Relaxed structures from a DFT study of a C dangling bond (backed by three Si, a C adatom over a second-layer C) near the interface of SiO2 on the polar faces of 4H-SiC (model 2)

They can include metastable forms and reference structures, such as a clean host or a free molecule. Learned potentials proposed many of the starting structures, and made any amorphous part.

A periodic cell (C91H7O62Si119, net moment 1 μB), relaxed in HSE06:
279
Lattice="11.0972 0 0 -0.4268 11.089 0 -0.5752 0.4311 25.8088" pbc="T T T"
C 1.586 0.625 0.692
C 9.679 1.32 0.671
C 3.686 2.873 0.715
C 8.817 4.262 0.745
C 5.818 5.074 0.706
C 2.791 5.806 0.734
C 7.072 10.176 0.674
C 4.119 10.985 0.691
C 6.683 2.067 0.781
C 0.7 3.565 0.819
C -0.187 6.511 0.787
C 7.956 7.256 0.784
C 4.961 7.998 0.769
C 1.959 8.741 0.787
C 10.099 9.477 0.788
Si 3.266 1.138 1.347
Si 5.4 3.318 1.331
Si 3.68 9.232 1.323
Si 8.805 10.698 1.306
Si 6.252 0.353 1.359
Si 0.281 1.827 1.355
Si 8.393 2.544 1.355
Si 2.401 4.078 1.391
Si 10.505 4.782 1.413
Si 7.545 5.526 1.354
Si 4.51 6.291 1.356
Si 1.524 7.027 1.393
Si 9.652 7.758 1.388
Si 6.662 8.465 1.377
Si 0.707 9.993 1.352
C 6.246 0.352 3.246
C 3.264 1.114 3.24
C 0.271 1.832 3.247
C 8.389 2.565 3.247
C 5.397 3.33 3.229
C 7.526 5.526 3.248
C 4.527 6.275 3.248
C 3.683 9.25 3.229
C 0.697 9.99 3.246
C 8.788 10.708 3.216
C 2.404 4.064 3.27
C 10.509 4.793 3.287
C 1.544 7.02 3.273
C 9.658 7.754 3.272
C 6.67 8.488 3.263
Si 1.555 0.613 3.877
Si 9.66 1.336 3.866
Si 6.674 2.087 3.861
Si 3.692 2.836 3.877
Si 0.696 3.559 3.89
Si 8.8 4.291 3.883
Si 5.815 5.046 3.869
Si 2.826 5.787 3.888
Si -0.16 6.525 3.894
Si 7.951 7.255 3.878
Si 4.955 8.006 3.864
Si 1.974 8.756 3.868
Si 10.084 9.487 3.862
Si 7.096 10.213 3.87
Si 4.11 10.964 3.868
C 6.667 2.093 5.748
C 4.953 8 5.748
C 10.089 9.487 5.748
C 1.552 0.615 5.765
C 9.664 1.345 5.752
C 3.686 2.83 5.766
C 0.697 3.563 5.775
C 8.801 4.294 5.765
C 5.813 5.04 5.755
C 2.826 5.78 5.767
C -0.154 6.522 5.771
C 7.953 7.253 5.759
C 1.973 8.75 5.754
C 7.099 10.223 5.751
C 4.106 10.966 5.753
Si 10.94 0.118 6.393
Si 7.954 0.868 6.372
Si 4.966 1.598 6.394
Si 1.98 2.336 6.405
Si 10.086 3.068 6.399
Si 7.093 3.814 6.396
Si 4.108 4.555 6.401
Si 1.123 5.289 6.408
Si 9.239 6.017 6.385
Si 6.238 6.764 6.374
Si 3.242 7.508 6.378
Si 0.267 8.251 6.389
Si 8.383 8.987 6.368
Si 5.384 9.728 6.368
Si 2.401 10.47 6.393
C 8.383 8.987 8.247
C 5.383 9.725 8.25
C 7.956 0.882 8.254
C 4.967 1.6 8.292
C 1.978 2.337 8.3
C 10.089 3.071 8.296
C 7.093 3.819 8.295
C 4.105 4.557 8.299
C 1.125 5.288 8.305
C 9.252 6.009 8.264
C 6.239 6.761 8.258
C 3.229 7.502 8.257
C 0.265 8.248 8.284
C 2.399 10.47 8.288
C -0.588 11.207 8.289
Si 7.972 7.242 8.834
Si 4.933 7.986 8.842
Si 7.103 10.243 8.825
Si 1.543 0.612 8.92
Si 9.658 1.352 8.917
Si 6.676 2.095 8.919
Si 3.686 2.832 8.925
Si 0.697 3.566 8.931
Si 8.805 4.3 8.92
Si 5.81 5.049 8.923
Si 2.826 5.789 8.932
Si -0.153 6.523 8.921
Si 1.972 8.742 8.906
Si 10.081 9.477 8.902
Si 4.113 10.956 8.898
C 7.98 7.233 10.682
C 4.924 7.974 10.695
C 7.107 10.249 10.67
C 1.538 0.615 10.811
C 9.656 1.349 10.815
C 6.682 2.092 10.819
C 3.686 2.832 10.815
C 0.694 3.571 10.824
C 8.8 4.302 10.816
C 5.806 5.046 10.826
C 2.825 5.794 10.838
C -0.151 6.528 10.82
C 1.98 8.746 10.793
C 10.082 9.472 10.793
C 4.12 10.953 10.784
Si 6.669 8.488 11.112
Si 6.268 0.346 11.396
Si 3.259 1.096 11.415
Si 10.505 4.803 11.449
Si 7.52 5.559 11.412
Si 9.638 7.744 11.416
Si 3.703 9.216 11.4
Si 0.698 9.968 11.428
Si 8.785 10.698 11.397
Si 0.258 1.853 11.465
Si 8.388 2.578 11.478
Si 5.395 3.31 11.467
Si 2.403 4.065 11.465
Si 4.533 6.287 11.468
Si 1.554 7.044 11.474
C 6.664 8.476 12.848
C 6.296 0.317 13.3
C 3.269 1.081 13.294
C 10.492 4.818 13.337
C 7.504 5.591 13.305
C 9.607 7.743 13.346
C 3.748 9.209 13.3
C 0.699 9.965 13.321
C 8.765 10.664 13.29
C 0.243 1.863 13.386
C 8.401 2.579 13.416
C 5.402 3.288 13.388
C 2.407 4.067 13.364
C 4.54 6.296 13.448
C 1.552 7.084 13.393
Si 7.792 7.409 13.833
Si 7.048 9.997 13.814
Si 4.161 10.943 13.837
Si 1.543 0.613 13.908
Si 5.176 8.059 13.855
Si 10.071 9.457 13.872
Si 9.648 1.262 13.998
Si 6.7 2.024 13.979
Si 3.67 2.792 13.95
Si 0.677 3.608 13.989
Si 8.776 4.368 13.96
Si 5.837 5.04 13.955
Si 2.793 5.809 14.029
Si -0.179 6.546 13.952
Si 2.046 8.831 14.008
C 6.678 8.502 15.077
H 1.515 0.61 15.374
O 9.977 9.437 15.501
O 4.26 10.879 15.461
O 9.719 0.907 15.624
O 6.767 1.878 15.605
O 3.588 2.661 15.573
O 0.681 3.878 15.63
O 8.611 4.533 15.596
O 6.013 5.047 15.586
O -0.057 6.419 15.587
O 2.239 9.218 15.64
O 2.494 5.757 15.668
Si 1.002 5.368 16.253
Si 7.316 4.832 16.533
Si 3.189 10.254 16.497
Si 9.59 10.631 16.493
Si 3.573 2.015 17.044
O 2.93 0.508 17.136
Si 6.592 2.116 17.193
O 8.329 10.222 17.439
O 7.035 3.617 17.532
O 7.533 6.072 17.516
O -0.253 10.812 17.488
O 5.068 1.89 17.616
O 4.044 9.528 17.644
O 0.83 5.479 17.85
O 2.783 3.061 17.993
O 7.512 1.233 18.143
O 5.794 7.705 18.483
Si 7.924 11.11 18.741
Si 4.504 8.581 18.846
O 0.756 1.815 18.886
Si 6.915 6.632 18.891
Si 0.164 0.362 18.963
O 3.287 7.57 19.088
Si 1.943 2.765 19.342
Si 0.562 5.404 19.449
O 9.726 0.468 19.46
O 8.116 7.431 19.589
O 6.357 5.486 19.926
O 10.13 5.753 19.875
O -0.499 8.337 19.939
O 7.061 10.412 19.9
O 1.119 3.993 19.96
O 0.654 10.63 20.015
O 4.769 9.364 20.243
O 3.801 5.266 20.306
O 1.426 6.436 20.333
Si 9.512 7.194 20.318
O 5.323 0.825 20.392
O 2.937 2.115 20.426
Si 3.002 6.662 20.374
Si 5.705 10.574 20.756
Si 5.238 4.851 20.918
Si 0.181 9.418 20.942
Si 4.358 1.87 21.139
O 5.221 3.246 21.11
O 3.485 7.405 21.719
O 1.383 8.857 21.84
O 9.183 7.421 21.896
O 10.12 9.875 21.982
O 6.038 10.613 22.347
O 5.38 5.439 22.43
O 3.988 1.216 22.58
Si 2.691 8.424 22.666
Si 9.336 8.747 22.82
O 3.528 9.731 23.1
O 7.991 9.373 23.409
Si 7.002 10.63 23.644
Si 3.09 11.19 23.641
O 8.158 0.981 23.782
Si 5.5 4.715 23.861
O 1.478 11.075 23.882
O 7.012 4.202 23.981
O -0.418 1.161 24.103
O 4.578 3.385 24.06
O 2.699 4.944 24.084
O 2.436 7.636 24.051
O 10.213 8.298 24.103
O 1.897 2.503 24.151
O 9.347 3.369 24.22
O 8.96 6.006 24.233
O 0.446 6.027 24.256
Si 1.092 1.171 24.643
Si 9.282 1.799 24.612
Si 3.07 3.479 24.679
Si 8.384 4.579 24.712
Si 1.988 6.234 24.707
Si 10.25 6.828 24.768
O 4.143 0.535 25.072
O 5.221 5.77 25.077
O 6.257 10.379 25.061
H 6.102 2.45 25.498
H 0.121 4.02 25.534
H 7.363 7.711 25.497
H 4.418 8.417 25.484
H 1.351 9.157 25.503
H 9.552 9.857 25.507

A periodic cell (C91H7O62Si119, charge -1), relaxed in HSE06:
279
Lattice="11.0972 0 0 -0.4268 11.089 0 -0.5752 0.4311 25.8088" pbc="T T T"
C 1.585 0.625 0.689
C 9.678 1.32 0.668
C 3.685 2.873 0.713
C 8.815 4.261 0.742
C 5.817 5.074 0.705
C 2.789 5.805 0.73
C 7.071 10.176 0.671
C 4.118 10.986 0.69
C 6.682 2.067 0.777
C 0.699 3.565 0.816
C -0.189 6.51 0.783
C 7.955 7.255 0.78
C 4.959 7.998 0.765
C 1.958 8.741 0.783
C 10.098 9.476 0.784
Si 3.265 1.138 1.347
Si 5.399 3.317 1.33
Si 3.679 9.232 1.321
Si 8.804 10.698 1.305
Si 6.251 0.353 1.358
Si 0.28 1.827 1.354
Si 8.392 2.543 1.355
Si 2.4 4.078 1.39
Si 10.504 4.782 1.412
Si 7.543 5.526 1.353
Si 4.508 6.291 1.355
Si 1.523 7.027 1.391
Si 9.65 7.758 1.386
Si 6.661 8.465 1.376
Si 0.705 9.992 1.351
C 6.245 0.352 3.242
C 3.263 1.114 3.236
C 0.27 1.832 3.244
C 8.388 2.564 3.243
C 5.396 3.329 3.225
C 7.525 5.525 3.244
C 4.526 6.274 3.244
C 3.682 9.25 3.224
C 0.696 9.99 3.242
C 8.787 10.707 3.212
C 2.403 4.063 3.267
C 10.508 4.793 3.283
C 1.543 7.02 3.269
C 9.657 7.754 3.268
C 6.669 8.487 3.258
Si 1.554 0.613 3.878
Si 9.659 1.335 3.866
Si 6.673 2.086 3.861
Si 3.691 2.836 3.878
Si 0.695 3.559 3.891
Si 8.799 4.29 3.883
Si 5.814 5.045 3.87
Si 2.825 5.787 3.888
Si -0.161 6.525 3.894
Si 7.95 7.255 3.878
Si 4.954 8.005 3.864
Si 1.973 8.756 3.868
Si 10.084 9.487 3.862
Si 7.095 10.213 3.869
Si 4.109 10.964 3.868
C 9.664 1.345 5.747
C 6.666 2.093 5.744
C 4.952 8 5.742
C 1.971 8.75 5.749
C 10.088 9.487 5.743
C 7.098 10.223 5.745
C 4.104 10.966 5.748
C 1.551 0.615 5.762
C 3.685 2.83 5.763
C 0.696 3.562 5.772
C 8.8 4.293 5.76
C 5.811 5.039 5.75
C 2.825 5.779 5.763
C -0.154 6.521 5.767
C 7.952 7.252 5.753
Si 10.938 0.117 6.396
Si 7.953 0.869 6.372
Si 4.965 1.598 6.396
Si 1.978 2.335 6.407
Si 10.085 3.067 6.402
Si 7.092 3.813 6.399
Si 4.107 4.556 6.404
Si 1.122 5.289 6.411
Si 9.24 6.016 6.385
Si 6.237 6.763 6.375
Si 3.24 7.507 6.378
Si 0.266 8.251 6.392
Si 8.383 8.987 6.368
Si 5.383 9.728 6.368
Si 2.401 10.47 6.395
C 7.956 0.884 8.245
C 3.226 7.501 8.249
C 8.383 8.986 8.24
C 5.382 9.725 8.242
C 4.967 1.599 8.288
C 1.978 2.336 8.298
C 10.088 3.07 8.294
C 7.092 3.819 8.292
C 4.105 4.557 8.296
C 1.125 5.288 8.303
C 9.253 6.006 8.256
C 6.239 6.76 8.251
C 0.264 8.248 8.281
C 2.398 10.469 8.284
C -0.589 11.205 8.286
Si 7.973 7.239 8.834
Si 4.931 7.985 8.842
Si 7.103 10.244 8.824
Si 1.542 0.611 8.923
Si 9.655 1.35 8.922
Si 6.676 2.094 8.923
Si 3.686 2.832 8.928
Si 0.696 3.565 8.935
Si 8.804 4.3 8.925
Si 5.81 5.051 8.929
Si 2.826 5.79 8.937
Si -0.155 6.522 8.926
Si 1.971 8.74 8.91
Si 10.078 9.475 8.908
Si 4.114 10.954 8.902
C 7.984 7.227 10.666
C 4.917 7.971 10.68
C 7.109 10.255 10.655
C 1.537 0.613 10.808
C 9.654 1.346 10.814
C 6.682 2.09 10.816
C 3.687 2.832 10.812
C 0.694 3.57 10.823
C 8.799 4.303 10.815
C 5.805 5.048 10.824
C 2.825 5.796 10.837
C -0.154 6.528 10.82
C 1.98 8.745 10.791
C 10.079 9.47 10.792
C 4.121 10.951 10.78
Si 6.669 8.487 11.083
Si 6.272 0.339 11.406
Si 3.26 1.094 11.415
Si 7.518 5.566 11.424
Si 9.629 7.743 11.431
Si 3.709 9.212 11.411
Si 0.696 9.964 11.431
Si 8.778 10.692 11.41
Si 0.255 1.85 11.467
Si 8.387 2.577 11.481
Si 5.397 3.312 11.47
Si 2.404 4.066 11.466
Si 10.502 4.804 11.451
Si 4.537 6.294 11.483
Si 1.552 7.044 11.477
C 6.665 8.475 12.801
C 6.299 0.308 13.297
C 3.267 1.082 13.288
C 10.49 4.818 13.337
C 7.502 5.595 13.305
C 9.598 7.742 13.348
C 3.755 9.206 13.299
C 0.701 9.963 13.318
C 8.758 10.657 13.293
C 0.24 1.861 13.385
C 8.4 2.578 13.414
C 5.402 3.285 13.386
C 2.406 4.068 13.362
C 4.543 6.301 13.446
C 1.551 7.083 13.393
Si 4.167 10.938 13.829
Si 1.543 0.61 13.902
Si 3.671 2.79 13.943
Si -0.189 6.553 13.95
Si 7.74 7.454 13.889
Si 5.241 8.078 13.904
Si 10.064 9.454 13.87
Si 7.026 9.929 13.869
Si 9.64 1.249 13.995
Si 6.698 2.01 13.971
Si 0.674 3.608 13.986
Si 8.767 4.374 13.955
Si 5.839 5.046 13.954
Si 2.804 5.815 14.024
Si 2.058 8.832 14.002
C 6.658 8.498 15.276
H 1.519 0.609 15.368
O 10.003 9.442 15.502
O 4.246 10.906 15.457
O 9.717 0.908 15.626
O 6.77 1.873 15.601
O 3.584 2.661 15.568
O 0.683 3.877 15.63
O 8.615 4.528 15.595
O 6.011 5.029 15.588
O -0.056 6.418 15.587
O 2.243 9.217 15.64
O 2.498 5.757 15.666
Si 1.006 5.37 16.243
Si 7.318 4.829 16.528
Si 3.193 10.255 16.489
Si 9.591 10.629 16.488
Si 3.577 2.009 17.035
O 2.929 0.506 17.142
Si 6.595 2.11 17.184
O 7.043 3.608 17.528
O 7.547 6.047 17.536
O 8.354 10.224 17.461
O -0.249 10.826 17.487
O 5.07 1.891 17.613
O 4.044 9.544 17.649
O 0.84 5.48 17.847
O 2.791 3.058 17.991
O 7.504 1.227 18.149
O 5.768 7.665 18.533
Si 7.932 11.113 18.742
Si 4.503 8.588 18.837
O 0.753 1.825 18.894
Si 6.922 6.622 18.891
Si 0.161 0.371 18.958
O 3.259 7.606 19.092
Si 1.95 2.767 19.335
Si 0.572 5.406 19.442
O 9.728 0.485 19.472
O 8.118 7.432 19.593
O 6.391 5.469 19.946
O 10.14 5.754 19.874
O -0.494 8.339 19.938
O 7.077 10.418 19.914
O 1.135 3.999 19.96
O 0.652 10.639 20.015
O 4.769 9.377 20.237
O 3.822 5.29 20.288
O 1.432 6.434 20.34
Si 9.517 7.194 20.31
O 5.336 0.837 20.399
O 2.938 2.114 20.426
Si 3.006 6.676 20.365
Si 5.711 10.578 20.75
Si 5.248 4.859 20.915
Si 0.183 9.424 20.935
Si 4.359 1.874 21.137
O 5.212 3.255 21.122
O 3.487 7.408 21.72
O 1.384 8.866 21.839
O 9.193 7.419 21.893
O 10.123 9.876 21.981
O 6.034 10.61 22.348
O 5.373 5.445 22.432
O 3.986 1.216 22.579
Si 2.69 8.426 22.662
Si 9.339 8.745 22.813
O 3.527 9.73 23.107
O 7.993 9.372 23.406
Si 7.002 10.627 23.639
Si 3.091 11.191 23.639
O 8.158 0.978 23.78
Si 5.497 4.717 23.858
O 1.478 11.077 23.882
O 7.009 4.203 23.979
O 2.431 7.636 24.047
O -0.418 1.163 24.101
O 1.894 2.505 24.15
O 4.576 3.386 24.061
O 2.697 4.944 24.082
O 10.213 8.298 24.102
O 9.343 3.368 24.217
O 8.958 6.005 24.23
O 0.444 6.025 24.254
Si 1.092 1.171 24.642
Si 9.28 1.798 24.611
Si 3.069 3.479 24.678
Si 8.381 4.579 24.71
Si 1.985 6.234 24.704
Si 10.249 6.828 24.765
O 4.142 0.538 25.071
O 5.219 5.771 25.076
O 6.258 10.377 25.058
H 6.101 2.45 25.494
H 0.12 4.019 25.531
H 7.362 7.711 25.494
H 4.417 8.417 25.48
H 1.35 9.157 25.499
H 9.551 9.856 25.503
